Tetragonal LaFeCN from first principles

The starting structure is a guess, made by putting other elements into a known structure and scaling its cell.

r2SCAN: meta-GGA DFT (our DFT code), gave the structure
HSE06: hybrid DFT (our DFT code), at the r2SCAN geometry
PBEsol: plane-wave DFT (our DFT code), relaxed for itself
PET-OMat-S: machine-learned potential, relaxed for itself

Computing times, on virtual CPUs of a shared AMD EPYC server
Method | k-points | One run
r2SCAN (our DFT code) | 11×11×5 | 44 s on 1 CPU
r2SCAN (VASP) | 11×11×5 | not given
PBEsol (our DFT code) | 11×11×5 | 28 s on 1 CPU
r2SCAN+rVV10 (our DFT code) | 11×11×5 | 27 s on 1 CPU
MS1 (VASP) | 11×11×5 | not given
N12-SX (VASP) | 6×6×3 | not given
HSE06 (our DFT code) | 10×10×5 | 79 s on 6 CPUs
PET-OMat-S | n/a | under 1 s on 1 CPU
PBEsol+DMFT (w2dynamics) | 10×10×6 | not given
One run is the wall time to compute the 8-atom cell from scratch, at fixed geometry with those k-points, plus any analysis of its bands, orbitals and charges, which differs between methods. DMFT's k-points and times are for primitive cells, which can have fewer atoms, and one run covers its bands and all the iterations of its loop.

The properties listed below are for a state with no moment on Fe. The formation energy's elemental references include diamond-cubic C. HSE06 tends to make a metal's bands too wide and its moments too large, so a GGA is often nearer to measurement. The density of states is a broadened average over interpolated bands, and can be 20% or more from the value at the Fermi level itself.

Tetragonal, P4/nmm (No. 129, origin choice 1), with a = 3.616 Å, c = 7.455 Å
C 2c (0, 1/2, 0.133)
N 2c (0, 1/2, 0.328)
Fe 2a (0, 0, 0)
La 2c (1/2, 0, 0.319)

At 0 K, PBEsol finds no imaginary vibration at the zone centre.

Property | r2SCAN | HSE06 | PBEsol | PET-OMat-S
Formation energy (eV/atom) | −0.524 | n/a | −0.681 | −0.611
Volume per atom (Å³) | 12.19 | n/a | 11.88 | 12.23
Bulk modulus (GPa) | n/a | n/a | 201 | 168
Density of states at E_F (states/eV per atom) | 0.38 | 0.22 | 0.40 | n/a
Shear modulus (GPa) | n/a | n/a | 90 | 68
Debye temperature from elasticity (K) | n/a | n/a | 497 | 435
Highest phonon at Γ (cm⁻¹) | n/a | n/a | 868 | 807

It has no band gap in r2SCAN, and the states at the Fermi level are mainly Fe d. It has none in HSE06 either. Dynamical mean-field theory (PBEsol+DMFT in w2dynamics; U = 7.2 eV and J = 0.82 eV on Fe d; a static U of 6 eV on N p; no 4f states) describes the paramagnet at 600 K. Such results depend on U and J, and some true Mott insulators stay metals. The paramagnet is a Fermi liquid. It has a mass enhancement of 1.4 and no large unscreened d moment.